Relaxed structures from a DFT study of one Ag atom on free-standing pristine monolayer 1H-MoS2

They can include metastable forms and reference structures, such as a clean host or a free molecule. Learned potentials proposed many of the starting structures, and made any amorphous part.

A slab (1 Ag, 27 Mo and 54 S atoms, net moment 1 μB), relaxed in r2SCAN+rVV10:
82
Lattice="14.2758 8.2421 0 -14.2758 8.2421 0 0 0 17" pbc="T T F"
S -1.585 0.914 5.939
S 1.583 0.914 5.939
S -6.35 3.665 5.928
S -3.176 3.663 5.929
S -0.001 3.657 5.938
S 3.174 3.663 5.929
S 6.348 3.666 5.928
S -11.109 6.413 5.938
S -7.937 6.413 5.93
S -4.762 6.412 5.927
S -1.587 6.405 5.93
S 1.585 6.405 5.93
S 4.759 6.411 5.927
S 7.934 6.413 5.93
S 11.107 6.414 5.938
S -9.517 9.16 5.929
S -6.344 9.159 5.927
S -3.173 9.156 5.927
S -0.001 9.154 5.928
S 3.171 9.156 5.927
S 6.342 9.159 5.927
S 9.514 9.16 5.929
S -4.755 11.908 5.93
S -1.586 11.903 5.929
S 1.584 11.903 5.929
S 4.753 11.908 5.931
S -0.001 14.656 5.939
Mo -3.18 1.835 7.482
Mo -0.001 1.829 7.501
Mo 3.178 1.835 7.482
Mo -7.935 4.581 7.486
Mo -4.763 4.582 7.484
Mo -1.59 4.576 7.49
Mo 1.588 4.576 7.49
Mo 4.761 4.582 7.484
Mo 7.933 4.581 7.485
Mo -12.693 7.328 7.501
Mo -9.519 7.33 7.49
Mo -6.346 7.328 7.484
Mo -3.174 7.325 7.484
Mo -0.001 7.323 7.486
Mo 3.172 7.325 7.485
Mo 6.344 7.328 7.484
Mo 9.517 7.33 7.49
Mo 12.691 7.328 7.501
Mo -7.928 10.076 7.484
Mo -4.758 10.074 7.484
Mo -1.588 10.069 7.485
Mo 1.585 10.069 7.485
Mo 4.756 10.073 7.485
Mo 7.926 10.076 7.485
Mo -3.17 12.82 7.49
Mo -0.001 12.814 7.482
Mo 3.167 12.82 7.49
S -6.349 3.665 9.041
S -3.181 3.666 9.044
S 3.178 3.666 9.045
S 6.347 3.665 9.041
S -7.932 6.412 9.042
S -4.761 6.412 9.041
S -1.589 6.41 9.042
S 1.587 6.41 9.042
S 4.759 6.412 9.041
S 7.929 6.412 9.042
S -9.512 9.162 9.045
S -6.344 9.159 9.041
S -3.174 9.156 9.041
S -0.001 9.154 9.041
S 3.172 9.156 9.042
S 6.341 9.159 9.041
S 9.51 9.163 9.045
S -4.759 11.904 9.042
S -1.586 11.898 9.045
S 1.584 11.898 9.045
S 4.756 11.904 9.042
S -1.585 0.915 9.066
S 1.583 0.914 9.066
S -0.001 3.668 9.052
S -11.1 6.408 9.052
S 11.098 6.408 9.052
S -0.001 14.656 9.067
Ag -0.001 0.006 11.073

A slab (1 Ag, 27 Mo and 54 S atoms, net moment 1 μB), relaxed in r2SCAN+rVV10:
82
Lattice="14.2758 8.2421 0 -14.2758 8.2421 0 0 0 17" pbc="T T F"
S -1.587 0.915 5.947
S 1.588 0.918 5.944
S -6.348 3.664 5.941
S -3.176 3.659 5.943
S 0.001 3.659 5.943
S 3.174 3.664 5.941
S 6.347 3.666 5.94
S -11.107 6.415 5.943
S -7.933 6.412 5.939
S -4.76 6.409 5.939
S -1.587 6.407 5.94
S 1.586 6.409 5.94
S 4.759 6.412 5.94
S 7.932 6.415 5.943
S 11.103 6.412 5.946
S -9.517 9.16 5.941
S -6.345 9.159 5.939
S -3.173 9.156 5.94
S -0.002 9.156 5.94
S 3.17 9.158 5.939
S 6.342 9.16 5.941
S 9.514 9.16 5.944
S -4.755 11.906 5.943
S -1.587 11.903 5.944
S 1.581 11.906 5.943
S 4.754 11.908 5.94
S -0.002 14.653 5.946
Mo 0.005 1.831 7.501
Mo 3.175 1.834 7.498
Mo -7.934 4.581 7.496
Mo -4.762 4.58 7.497
Mo -1.587 4.577 7.499
Mo 1.587 4.58 7.498
Mo 4.76 4.581 7.497
Mo 7.932 4.58 7.499
Mo -12.689 7.332 7.501
Mo -9.517 7.328 7.497
Mo -6.346 7.327 7.496
Mo -3.174 7.324 7.496
Mo -0.001 7.324 7.496
Mo 3.171 7.326 7.496
Mo 6.342 7.328 7.497
Mo 9.514 7.332 7.501
Mo 12.689 7.327 7.501
Mo -7.93 10.075 7.496
Mo -4.759 10.072 7.497
Mo -1.587 10.069 7.498
Mo 1.585 10.072 7.497
Mo 4.755 10.075 7.496
Mo 7.926 10.076 7.498
Mo 11.097 10.073 7.501
Mo -3.17 12.817 7.501
Mo -0.005 12.817 7.501
Mo 3.169 12.823 7.499
S -1.587 0.921 9.072
S 1.593 0.92 9.062
S -6.35 3.666 9.054
S -3.176 3.667 9.056
S 0.001 3.667 9.056
S 3.175 3.666 9.054
S 6.345 3.664 9.053
S -11.101 6.411 9.056
S -7.931 6.412 9.053
S -4.761 6.411 9.053
S -1.587 6.41 9.053
S 1.586 6.411 9.053
S 4.757 6.412 9.053
S 7.926 6.411 9.056
S 11.097 6.409 9.072
S -9.514 9.16 9.054
S -6.345 9.157 9.053
S -3.174 9.154 9.054
S -0.001 9.154 9.054
S 3.171 9.157 9.053
S 6.339 9.16 9.054
S 9.508 9.163 9.062
S -4.761 11.902 9.056
S -1.587 11.896 9.062
S 1.587 11.902 9.056
S 4.756 11.906 9.053
S 0.004 14.65 9.072
Ag 12.689 7.332 11.061

A slab (1 Ag, 27 Mo and 54 S atoms, net moment 1 μB), relaxed in r2SCAN+rVV10:
82
Lattice="14.2758 8.2421 0 -14.2758 8.2421 0 0 0 17" pbc="T T F"
S -3.175 3.643 5.929
S 0.001 3.639 5.939
S 3.169 3.639 5.939
S -7.937 6.39 5.931
S -4.764 6.39 5.928
S -1.59 6.388 5.929
S 1.585 6.383 5.938
S 4.76 6.388 5.929
S 7.934 6.39 5.928
S -12.691 9.139 5.939
S -9.523 9.138 5.938
S -6.35 9.138 5.931
S -3.175 9.136 5.927
S -0.001 9.13 5.931
S 3.171 9.13 5.931
S 6.345 9.136 5.927
S 9.52 9.138 5.931
S 12.693 9.138 5.938
S -7.93 11.885 5.929
S -4.758 11.884 5.927
S -1.587 11.881 5.927
S 1.585 11.879 5.928
S 4.757 11.881 5.927
S 7.928 11.884 5.927
S -3.169 14.633 5.931
S 0 14.628 5.93
S 3.17 14.628 5.93
Mo 0.001 1.811 7.501
Mo -4.764 4.558 7.485
Mo -1.594 4.56 7.482
Mo 1.585 4.554 7.501
Mo 4.764 4.56 7.481
Mo -9.522 7.303 7.49
Mo -6.349 7.305 7.486
Mo -3.177 7.306 7.485
Mo -0.004 7.301 7.49
Mo 3.174 7.301 7.49
Mo 6.347 7.306 7.485
Mo 9.519 7.305 7.486
Mo 1.585 10.048 7.486
Mo -11.107 10.053 7.501
Mo -7.933 10.055 7.49
Mo -4.76 10.053 7.485
Mo -1.588 10.05 7.485
Mo 4.758 10.05 7.485
Mo 7.93 10.053 7.485
Mo 11.103 10.055 7.49
Mo -6.342 12.801 7.485
Mo -3.172 12.798 7.485
Mo -0.002 12.794 7.485
Mo 3.172 12.794 7.485
Mo 6.342 12.798 7.485
Mo -1.583 15.545 7.49
Mo 1.585 15.539 7.482
S -3.18 3.645 9.045
S -7.933 6.387 9.043
S -4.763 6.39 9.041
S -1.594 6.391 9.045
S 4.764 6.391 9.044
S 7.933 6.39 9.041
S -6.346 9.137 9.042
S -3.175 9.137 9.042
S -0.003 9.135 9.042
S 3.173 9.135 9.042
S 6.345 9.137 9.042
S 9.516 9.137 9.042
S -7.926 11.887 9.045
S -4.758 11.883 9.042
S -1.588 11.881 9.042
S 1.585 11.879 9.041
S 4.758 11.881 9.042
S 7.928 11.883 9.042
S -3.172 14.629 9.043
S 0 14.623 9.045
S 3.17 14.623 9.045
S 0.001 3.639 9.066
S 3.169 3.64 9.066
S 1.585 6.393 9.052
S -12.691 9.138 9.066
S -9.514 9.133 9.053
S 12.684 9.133 9.053
Ag 1.589 2.73 11.073

A slab (27 Mo and 54 S atoms), relaxed in r2SCAN+rVV10:
81
Lattice="14.2758 8.2421 0 -14.2758 8.2421 0 0 0 17" pbc="T T F"
S -1.587 0.915 6.944
S 1.585 0.915 6.944
S -6.346 3.663 6.943
S -3.174 3.663 6.943
S -0.001 3.662 6.944
S 3.171 3.663 6.943
S 6.344 3.664 6.943
S -11.105 6.411 6.944
S -7.933 6.411 6.943
S -4.76 6.41 6.942
S -1.587 6.41 6.943
S 1.585 6.41 6.943
S 4.758 6.41 6.943
S 7.931 6.411 6.943
S 11.103 6.411 6.944
S -9.519 9.158 6.943
S -6.346 9.158 6.942
S -3.173 9.158 6.942
S -0.001 9.157 6.943
S 3.171 9.158 6.943
S 6.344 9.158 6.943
S 9.516 9.158 6.943
S -4.759 11.906 6.943
S -1.587 11.906 6.943
S 1.585 11.906 6.943
S 4.757 11.906 6.943
S -0.001 14.653 6.944
Mo -3.174 1.831 8.5
Mo -0.001 1.831 8.501
Mo 3.171 1.831 8.5
Mo -7.933 4.579 8.499
Mo -4.76 4.579 8.499
Mo -1.587 4.578 8.5
Mo 1.585 4.578 8.5
Mo 4.758 4.579 8.499
Mo 7.93 4.579 8.499
Mo -12.691 7.327 8.501
Mo -9.519 7.327 8.5
Mo -6.346 7.327 8.499
Mo -3.174 7.326 8.499
Mo -0.001 7.326 8.499
Mo 3.171 7.326 8.499
Mo 6.344 7.327 8.499
Mo 9.516 7.327 8.5
Mo 12.689 7.327 8.501
Mo -7.932 10.074 8.499
Mo -4.759 10.074 8.499
Mo -1.587 10.074 8.499
Mo 1.585 10.074 8.499
Mo 4.757 10.074 8.499
Mo 7.93 10.074 8.499
Mo -3.173 12.821 8.5
Mo -0.001 12.821 8.5
Mo 3.171 12.821 8.5
S -1.588 0.916 10.057
S 1.585 0.916 10.057
S -6.346 3.664 10.055
S -3.174 3.663 10.056
S -0.001 3.663 10.057
S 3.172 3.663 10.056
S 6.344 3.664 10.055
S -11.104 6.411 10.057
S -7.932 6.411 10.056
S -4.76 6.411 10.055
S -1.588 6.41 10.056
S 1.585 6.41 10.056
S 4.758 6.411 10.055
S 7.93 6.411 10.056
S 11.102 6.411 10.057
S -9.518 9.158 10.056
S -6.346 9.158 10.055
S -3.173 9.158 10.055
S -0.001 9.157 10.056
S 3.171 9.158 10.056
S 6.344 9.158 10.055
S 9.516 9.158 10.056
S -4.76 11.905 10.056
S -1.587 11.905 10.056
S 1.585 11.905 10.056
S 4.757 11.905 10.056
S -0.001 14.653 10.058
